Relaxed structures: amorphous Cu75Ta20P5

A learned potential made each cell by melting and quenching, and DFT then relaxed it at 0 K.

A cell of the glass, with its volume free (75 Cu, 5 P and 20 Ta atoms), relaxed in r2SCAN:
100
Lattice="10.9605 0 0 0 10.9605 0 0 0 10.9605" pbc="T T T"
Cu 10.426 9.152 0.113
Cu 4.094 10.727 0.304
Cu 4.014 6.206 0.428
Cu 1.713 7.403 0.365
Cu 2.687 4.055 0.503
Cu 6.578 10.445 0.482
Cu 8.117 8.43 0.583
Cu 0.556 2.418 0.669
Cu 5.074 3.996 0.746
Ta 7.616 4.074 0.684
Cu 5.605 8.25 1.066
Cu 8.977 1.971 1.306
Cu 6.467 1.767 1.481
Cu 10.098 4.443 1.499
Cu 10.459 7.06 1.482
Cu 4.002 1.886 1.695
Cu 1.343 5.468 1.718
Cu 10.723 0.335 1.844
Cu 3.356 8.501 1.816
Cu 8.188 6.355 1.992
Cu 2.524 0.067 2.088
Cu 0.967 9.189 2.069
Cu 5.801 5.974 2.216
Cu 9.529 9.088 2.52
Cu 7.779 10.861 2.542
Cu 1.747 3.291 2.693
Cu 3.364 6.003 2.774
Cu 7.168 8.392 2.843
Ta 5.029 10.329 2.905
Cu 4.089 3.748 3.126
Cu 6.441 3.893 3.076
Cu 10.398 2.587 3.178
Cu 1.293 7.249 3.307
Cu 8.723 4.568 3.515
Cu 8.024 2.133 3.573
Cu 4.893 7.679 3.635
P 0.969 0.159 3.799
Cu 5.605 1.719 3.787
Cu 0.281 4.932 3.816
Cu 9.726 6.934 3.962
Cu 9.651 0.316 4.081
Ta 2.947 1.584 4.338
Ta 2.831 9.389 4.357
Cu 4.978 5.376 4.681
Cu 8.455 9.091 4.719
P 6.105 9.177 4.851
Cu 2.536 4.345 5.001
Ta 0.119 9.075 4.986
Cu 7.165 0.356 5.139
Ta 7.327 6.612 5.088
Cu 2.971 6.793 5.056
Cu 0.602 2.909 5.251
Cu 7.286 3.768 5.362
Cu 0.725 6.575 5.603
Cu 9.14 2.113 5.799
Ta 4.822 2.987 5.898
Ta 9.602 4.896 5.937
Ta 4.397 0.031 6.101
Ta 1.188 0.353 6.327
Ta 4.989 7.458 6.444
Cu 9.259 10.612 6.398
Ta 9.538 7.622 6.736
Cu 5.942 4.984 6.96
Cu 3.536 5.252 7.084
Ta 2.307 8.546 7.08
Ta 2.445 2.581 7.197
Ta 7.144 9.206 7.159
Cu 1.144 5.081 7.343
Cu 6.894 1.284 7.394
Cu 10.708 3.047 7.499
Cu 8.136 3.55 7.767
P 4.667 9.322 7.915
P 4.658 1.784 8.109
Ta 7.628 6.378 8.078
Cu 9.232 1.265 8.2
Ta 10.76 9.904 8.321
Cu 9.931 5.276 8.458
Cu 0.334 7.198 8.726
Ta 2.889 10.943 8.677
Cu 4.986 6.199 8.949
Cu 0.67 1.39 9.001
Cu 3.909 3.873 9.239
Cu 5.717 10.836 9.198
Cu 2.533 6.038 9.278
Cu 9.009 8.18 9.305
Cu 1.371 3.72 9.39
Cu 6.381 4.043 9.371
Cu 8.128 10.394 9.355
Cu 6.523 8.411 9.643
P 1.578 8.864 9.598
Cu 7.543 1.748 10.048
Ta 9.668 3.254 9.995
Ta 3.9 8.438 10.038
Cu 5.125 1.929 10.371
Cu 9.908 0.575 10.529
Cu 2.662 1.864 10.538
Cu 0.333 5.473 10.55
Cu 8.974 6.074 10.603
Cu 6.528 6.27 10.813
Cu 1.343 10.778 10.906

A cell of the glass, with its volume free (75 Cu, 5 P and 20 Ta atoms), relaxed in r2SCAN:
100
Lattice="10.9616 0 0 0 10.9616 0 0 0 10.9616" pbc="T T T"
Ta 8.983 5.788 0.045
Ta 6.355 4.373 0.118
Cu 5.125 10.564 0.292
Cu 0.745 0.154 0.437
Cu 9.675 2.972 0.375
Cu 1.762 4.612 0.367
Ta 6.959 7.729 0.365
Cu 7.405 1.976 0.459
Cu 9.356 0.506 0.551
Ta 9.846 8.778 0.601
Cu 4.21 8.354 0.686
Cu 1.49 8.735 0.973
Cu 4.975 2.312 1.342
Cu 2.526 6.619 1.394
P 0.051 6.789 1.689
Cu 2.2 2.288 1.774
Cu 10.787 4.55 1.832
Cu 3.669 4.383 1.876
P 7.386 5.818 1.979
Cu 7.932 9.73 2.032
Cu 6.346 0.565 2.174
Cu 3.873 0.339 2.301
Cu 8.479 3.834 2.256
Cu 10.835 2.112 2.385
Ta 5.063 6.506 2.41
Cu 8.516 1.474 2.619
Cu 5.587 9.224 2.635
Cu 8.86 7.55 2.706
Cu 1.56 10.7 2.722
Cu 3.183 8.863 2.755
Cu 10.129 10.588 2.751
Ta 6.045 3.947 3.212
Cu 0.41 8.518 3.219
Cu 3.703 2.598 3.724
Ta 1.5 4.167 3.763
Cu 2.125 6.78 3.794
Cu 10.495 6.147 3.976
Cu 7.997 5.66 4.158
Cu 7.646 10.786 4.198
Cu 5.624 1.294 4.321
Cu 1.473 1.541 4.263
Cu 9.742 3.787 4.302
Cu 3.877 5.079 4.292
Cu 7.037 8.061 4.32
Cu 4.472 7.815 4.614
Cu 3.408 0.119 4.659
Cu 7.713 2.418 4.721
Cu 9.318 9.057 4.672
Cu 9.836 1.139 4.752
Cu 2.368 8.953 4.98
Cu 5.539 9.964 5.08
Cu 0.433 10.289 5.103
Cu 5.362 3.406 5.607
Cu 0.367 7.697 5.601
P 0.302 2.834 5.691
Ta 5.836 5.998 5.814
Ta 2.717 3.546 6.18
Cu 0.238 5.158 6.171
Ta 2.741 6.483 6.342
Ta 8.712 7.034 6.37
Ta 7.859 4.402 6.477
Cu 8.371 10.736 6.488
Cu 2.104 0.752 6.638
Cu 4.46 1.393 6.607
Cu 6.433 8.366 6.688
Cu 3.99 9.07 6.83
Cu 9.271 2.25 6.948
Cu 6.792 2.026 7.046
Cu 10.728 0.406 7.239
Cu 10.089 9.086 7.225
Cu 1.568 9.327 7.273
Cu 6.027 10.674 7.483
Cu 0.751 2.778 7.888
Cu 0.456 6.914 7.915
P 4.581 6.52 7.983
Ta 5.197 4.023 8.217
P 9.36 5.482 8.266
Cu 3.085 2.274 8.524
Cu 7.797 9.14 8.453
Cu 3.744 10.851 8.469
Cu 7.968 0.811 8.725
Ta 2.365 4.969 8.68
Ta 7.007 6.357 8.755
Cu 1.394 0.401 9.028
Ta 8.085 3.437 9.149
Cu 9.468 7.668 9.223
Ta 2.718 7.761 9.15
Ta 5.32 8.761 9.209
Cu 10.169 1.684 9.382
Cu 9.676 10.309 9.37
Ta 5.608 1.633 9.557
Cu 0.615 9.078 9.57
Cu 10.803 4.313 9.65
Cu 1.286 2.488 10.38
Cu 0.662 6.64 10.388
Cu 3.801 3.512 10.497
Ta 4.419 6.102 10.468
Cu 2.848 9.941 10.48
Cu 7.405 10.327 10.615
Cu 3.27 1.184 10.832

A cell of the glass, with its volume free (75 Cu, 5 P and 20 Ta atoms), relaxed in r2SCAN:
100
Lattice="10.9557 0 0 0 10.9557 0 0 0 10.9557" pbc="T T T"
Cu 6.246 5.406 0.001
Cu 1.743 7.097 0.022
Cu 2.174 0.334 0.336
Cu 3.95 4.511 0.308
Cu 7.053 7.654 0.256
Cu 10.465 0.32 0.54
Cu 7.185 10.462 0.573
Cu 5.168 9.159 0.89
Cu 0.068 8.715 1.057
Cu 8.198 1.692 1.227
Cu 10.881 6.116 1.499
Cu 5.164 0.665 1.576
Cu 9.627 3.89 1.607
P 3.094 6.32 1.615
Cu 3.488 2.53 1.674
Ta 6.122 3.275 1.667
Cu 1.741 4.385 1.665
Cu 1.057 2.043 1.773
Cu 8.916 7.537 1.776
Ta 2.671 8.906 1.807
Cu 7.559 5.412 2.057
Cu 9.181 10.005 2.154
Ta 5.399 6.877 2.309
Cu 0.697 10.592 2.432
Cu 7.024 8.985 2.503
Cu 9.938 1.547 2.781
Cu 2.907 0.543 2.898
Cu 4.02 4.58 3.026
Ta 4.723 9.764 3.549
Ta 7.326 0.512 3.556
Cu 0.241 3.594 3.596
Ta 8.072 3.093 3.713
P 0.946 5.932 3.737
Ta 10.815 8.17 3.651
Ta 9.464 5.551 3.755
Cu 2.634 2.823 3.942
Cu 7.613 7.119 3.922
Ta 5.099 1.987 3.97
Ta 3.152 7.203 4.012
Cu 0.912 1.317 4.304
Cu 10.025 10.759 4.346
Ta 6.142 4.918 4.431
Ta 1.823 9.782 4.631
Cu 8.165 9.209 4.771
Cu 5.618 7.772 4.931
Cu 2.414 4.926 5.09
Cu 9.886 2.479 5.54
Cu 10.867 4.762 5.867
Cu 9.467 6.99 5.935
Ta 5.944 10.546 5.921
Ta 3.259 0.722 5.952
Cu 8.447 4.604 6.027
Cu 3.699 8.778 6.041
Cu 1.467 2.868 6.14
Ta 1.15 7.194 6.085
Cu 10.4 9.273 6.111
Cu 8.568 0.332 6.163
Ta 6.86 2.387 6.235
Ta 4.119 3.399 6.227
Cu 3.905 6.282 6.536
Cu 7.236 6.689 6.502
Ta 0.447 0.609 6.759
P 5.845 4.99 6.91
Cu 8.004 8.963 7.219
Cu 5.71 8.287 7.308
Cu 1.764 4.934 7.449
Cu 1.717 9.41 7.452
Cu 9.277 1.94 7.921
Cu 4.932 1.427 8.023
Cu 4.303 10.06 7.996
Cu 10.226 8.06 8.094
Cu 7.133 0.31 8.225
P 8.004 3.782 8.179
Cu 0.422 3.116 8.33
Ta 9.962 5.373 8.273
Cu 9.602 10.393 8.324
Cu 2.886 2.893 8.385
Cu 3.467 7.799 8.44
Cu 1.257 6.888 8.69
Cu 2.518 0.516 8.764
Cu 5.698 6.467 8.808
Ta 5.571 3.741 8.986
Cu 8.076 7.212 8.991
Cu 3.397 5.378 9.059
Cu 0.279 0.923 9.366
Cu 6.508 9.197 9.418
Cu 0.719 9.433 9.749
Cu 8.69 0.831 10.026
P 3.081 9.243 10.206
Cu 4.7 10.836 10.189
Cu 0.591 4.916 10.3
Cu 10.349 7.184 10.282
Cu 6.394 1.537 10.385
Cu 4.059 2.149 10.386
Cu 1.74 2.766 10.549
Cu 10.205 2.804 10.501
Cu 7.834 3.462 10.47
Cu 9.038 9.247 10.505
Cu 4.346 7.114 10.721
Cu 8.796 5.603 10.904

A cell of the glass, with its volume free (75 Cu, 5 P and 20 Ta atoms), relaxed in r2SCAN:
100
Lattice="10.9417 0 0 0 10.9417 0 0 0 10.9417" pbc="T T T"
Cu 8.876 9.899 0.058
Cu 1.87 0.856 0.2
Cu 10.112 1.065 0.212
Ta 7.43 6.805 0.212
P 1.968 7.55 0.167
Ta 3.706 9.551 0.213
Cu 4.099 1.536 0.295
Cu 1.602 3.257 0.549
Cu 9.904 7.738 0.691
Cu 10.177 3.499 1.066
Cu 0.709 5.783 1.062
Cu 6.363 0.113 1.151
Cu 7.617 4.34 1.263
P 3.266 4.541 1.624
Cu 5.427 5.643 1.586
Cu 5.552 8.184 1.639
Cu 8.09 1.878 1.701
Cu 7.877 8.752 1.916
Cu 3.336 7.045 1.997
Cu 10.354 10.121 2.01
Cu 0.97 8.176 2.089
Cu 1.849 10.436 2.11
Cu 0.499 1.574 2.153
Ta 5.391 3.043 2.224
Cu 9.575 5.693 2.247
Cu 4.255 0.465 2.469
Cu 2.771 2.351 2.472
Cu 0.836 4.074 2.842
Cu 7.394 6.227 3.001
Cu 9.76 2.831 3.294
Cu 3.636 9.244 3.288
Cu 6.05 9.788 3.313
Cu 9.692 8.025 3.373
Cu 8.425 10.517 3.484
Cu 6.437 1.225 3.563
Cu 7.55 3.693 3.66
Cu 0.545 6.446 3.774
Cu 5.296 7.058 3.843
Ta 3.169 5.017 4.01
Cu 10.634 0.557 4.165
Cu 2.315 0.28 4.314
Cu 4.181 2.416 4.443
P 3.05 7.482 4.452
Cu 7.587 8.243 4.461
Cu 9.498 5.012 4.56
Cu 5.569 4.547 4.72
Ta 0.797 9.007 4.696
Cu 8.406 1.619 4.755
Cu 1.682 2.5 4.764
Cu 4.632 0.149 4.943
P 0.928 4.579 5.082
Cu 7.342 5.974 5.526
Cu 5.501 8.901 5.555
Cu 6.916 10.808 5.636
Cu 10.365 2.689 5.679
Cu 6.143 2.365 5.973
Ta 9.282 9.842 6.022
Cu 8.216 3.748 6.223
Ta 9.782 7.138 6.234
Ta 1.684 6.64 6.308
Ta 3.068 9.355 6.329
Ta 4.641 6.628 6.426
Ta 3.597 3.965 6.531
Ta 0.7 0.465 6.55
Cu 3.133 1.389 6.576
Cu 7.32 7.992 6.896
Cu 8.536 1.182 7.024
Cu 10.649 4.807 7.025
Cu 5.22 0.51 7.308
Cu 6.124 4.592 7.261
Cu 1.266 2.896 7.368
Ta 0.548 8.967 7.639
Cu 9.777 2.785 8.112
Cu 7.393 10.267 8.097
P 2.161 5.134 8.237
Cu 7.263 2.698 8.332
Ta 8.508 5.389 8.344
Ta 5.114 9.073 8.307
Cu 4.922 2.627 8.587
Cu 6.321 6.777 8.711
Cu 9.839 10.802 8.687
Cu 4.381 5.329 8.81
Ta 2.851 7.805 8.787
Ta 2.791 10.821 8.844
Ta 8.952 8.243 8.915
Ta 0.293 6.623 9.077
Cu 0.604 1.46 9.221
Cu 2.685 2.752 9.317
Cu 0.25 3.997 9.613
Cu 5.475 0.319 9.728
Cu 7.943 0.845 9.917
Cu 6.542 4.636 9.904
Cu 8.666 3.188 10.239
Ta 0.638 9.548 10.414
Cu 2.52 5.366 10.461
Cu 6.584 9.15 10.478
Cu 4.759 7.117 10.566
Cu 9.522 5.455 10.736
Cu 6.389 2.391 10.819
Cu 4.442 3.885 10.786

A cell of the glass, with its volume free (75 Cu, 5 P and 20 Ta atoms), relaxed in r2SCAN:
100
Lattice="10.939 0 0 0 10.939 0 0 0 10.939" pbc="T T T"
Cu 3.584 7.132 0.227
Cu 1.556 0.646 0.284
Ta 7.061 4.64 0.338
Cu 2.654 9.423 0.321
Cu 7.684 7.732 0.399
Ta 8.767 2.47 0.484
Cu 6.89 0.149 0.647
P 4.532 4.741 0.659
Cu 9.19 10.273 0.75
Cu 0.436 3.009 0.877
Ta 5.266 9.192 0.939
Ta 9.842 5.167 1.02
Ta 3.009 2.968 1.363
Cu 5.624 6.659 1.374
Cu 1.208 7.171 1.434
Ta 5.857 2.368 1.459
Cu 9.787 8.005 1.672
Cu 10.638 0.97 1.843
Cu 0.771 9.729 1.786
Ta 3.026 0.256 2.324
Cu 3.24 5.812 2.306
Cu 7.638 9.269 2.344
Cu 1.153 4.712 2.502
Cu 8.052 1.071 2.574
Cu 7.835 6.332 2.571
Ta 3.349 8.427 2.704
Ta 8.312 3.715 2.977
Ta 5.454 4.665 3.105
Ta 5.628 0.04 3.238
P 4.198 2.265 3.336
Cu 1.328 2.36 3.293
Cu 5.944 7.974 3.338
Cu 9.598 10.216 3.294
Cu 10.386 6.233 3.38
Cu 0.376 8.527 3.693
Cu 9.991 1.738 3.98
Cu 1.835 6.661 4.065
Cu 0.906 0.097 4.161
Cu 10.658 4 4.324
Cu 8.877 7.913 4.255
Cu 4.293 6.654 4.602
Ta 3.163 4.072 4.74
Ta 6.125 2.639 4.761
Cu 8.005 0.849 4.947
Cu 7.23 5.129 4.926
Cu 7.311 9.565 4.92
Cu 2.311 9.246 5.029
Cu 4.742 9.188 5.073
Ta 3.29 0.946 5.218
Cu 9.377 5.752 5.526
Cu 6.608 7.314 5.527
Cu 8.58 3.13 5.642
Cu 10.079 9.95 5.64
Cu 1.161 2.419 5.724
Cu 0.937 5.369 5.85
Cu 0.059 7.639 5.858
Cu 5.797 0.308 5.979
Cu 10.01 1.306 6.345
P 3.015 6.028 6.493
P 4.374 2.637 6.706
Ta 5.268 4.928 6.666
Cu 1.286 10.801 6.691
Cu 8.679 8.451 6.794
Cu 10.457 3.858 6.953
Cu 4.661 7.581 7.117
Cu 3.77 10.057 7.147
Cu 7.95 0.095 7.223
Cu 2.273 8.142 7.22
Cu 6.298 9.24 7.282
Cu 6.697 2.46 7.426
Cu 8.112 4.576 7.507
Ta 2.359 3.894 7.724
Cu 9.737 6.435 7.761
Cu 7.124 6.927 7.792
Cu 3.115 1.29 8.084
Cu 0.629 1.846 8.065
Cu 0.081 8.478 8.115
Cu 1.089 6.09 8.238
Cu 10.181 10.642 8.19
Cu 5.542 0.456 8.39
Cu 8.956 2.258 8.417
Cu 3.679 6.066 8.844
P 6.331 5.022 8.882
Cu 1.945 10.304 9.001
Cu 8.827 8.611 9.302
Cu 4.149 8.912 9.287
Ta 4.523 3.358 9.502
Ta 10.53 4.076 9.499
Cu 8.304 0.209 9.618
Cu 8.455 6.057 9.695
Cu 1.899 7.826 9.672
Cu 6.565 9.519 9.668
Cu 5.802 7.159 9.827
Cu 6.693 1.999 9.888
Cu 1.992 2.536 9.905
Cu 10.528 1.15 10.121
Cu 10.637 6.949 10.232
Cu 0.09 9.469 10.385
Ta 4.216 0.61 10.622
Ta 1.874 5.139 10.653

A cell of the glass, with its volume free (75 Cu, 5 P and 20 Ta atoms), relaxed in r2SCAN:
100
Lattice="10.9773 0 0 0 10.9773 0 0 0 10.9773" pbc="T T T"
Ta 4.866 9.587 0.09
Cu 3.562 0.95 0.189
Ta 10.607 0.106 0.283
Cu 2.445 3.254 0.626
Cu 1.787 5.57 0.645
Ta 6.869 7.332 0.582
Cu 6.144 4.808 0.737
Ta 7.659 10.38 0.777
Cu 4.939 2.791 0.923
P 0.428 8.81 0.991
P 9.266 6.686 1.065
Cu 0.152 2.623 1.18
Cu 10.428 4.801 1.183
Ta 3.972 7.124 1.449
Ta 2.727 9.726 1.636
P 7.134 1.738 1.659
Cu 1.801 1.108 1.849
Cu 3.842 4.631 2.082
Cu 8.062 4.984 2.176
Ta 5.011 0.52 2.328
Ta 9.195 8.876 2.382
Ta 9.557 1.103 2.54
Ta 1.425 7.256 2.693
Ta 6.079 8.917 2.685
Cu 1.426 4.458 2.762
Cu 5.791 5.89 2.858
Cu 0.542 10.255 3.02
Cu 3.305 2.498 3.171
Cu 10.022 6.156 3.232
Cu 5.576 3.285 3.315
Cu 10.148 3.744 3.44
Cu 7.906 3.028 3.54
Cu 3.601 8.62 3.73
Cu 7.825 6.956 3.769
Ta 7.297 0.347 3.904
Cu 0.876 2.102 3.853
Cu 2.87 0.187 4.005
Ta 3.356 6.059 4.343
Cu 10.592 8.099 4.481
Cu 9.706 10.384 4.566
Cu 5.615 7.414 4.711
P 2.313 3.828 4.799
Cu 6.801 4.861 4.807
Cu 5.21 9.96 4.924
Cu 4.949 1.387 5.025
Cu 0.511 5.348 4.971
Cu 1.67 9.295 5.019
Cu 9.525 1.976 5.106
Cu 7.72 8.992 5.112
Cu 0.651 0.515 5.618
Cu 4.642 3.761 5.616
Cu 7.045 2.397 5.742
Cu 9.115 4.409 5.788
Cu 2.763 1.983 6.039
Cu 3.69 8.186 6.094
Cu 0.396 3.087 6.25
Cu 9.856 6.783 6.245
Cu 1.434 7.183 6.206
Cu 7.498 6.615 6.342
Cu 3.437 10.671 6.413
Cu 8.766 0.264 6.543
Cu 5.074 6.004 6.497
Cu 10.738 9.387 6.572
Cu 2.469 4.977 6.755
Cu 5.978 8.38 6.847
Cu 6.88 4.382 7.242
Ta 6.262 10.936 7.229
Cu 8.598 8.775 7.42
Cu 5.295 2.36 7.576
Cu 0.102 5.139 7.628
Cu 1.966 9.096 7.688
Cu 1.577 0.631 7.79
Cu 7.764 2.123 8.073
Cu 3.302 6.892 8.078
Cu 1.9 3.03 8.196
Cu 4.377 4.545 8.162
Cu 0.075 7.604 8.284
Cu 4.261 9.231 8.405
Cu 10.449 1.819 8.47
Cu 9.113 4.031 8.477
Cu 8.732 6.52 8.491
Cu 3.914 0.673 8.612
Cu 6.323 6.115 8.943
Cu 0.095 10.079 8.88
Ta 8.647 10.966 9.118
Cu 1.988 5.214 9.218
Ta 6.798 8.896 9.242
Cu 6.422 3.687 9.587
Cu 3.908 2.813 9.675
Cu 2.355 10.287 9.903
Cu 0.148 3.703 9.955
P 4.681 7.355 9.958
Ta 6.126 1.081 10.132
Cu 1.469 1.585 10.094
Cu 10.732 6.071 10.089
Ta 2.059 7.785 10.337
Ta 9.448 8.498 10.336
Cu 4.071 5.117 10.529
Cu 8.32 5.116 10.524
Ta 8.735 2.347 10.784
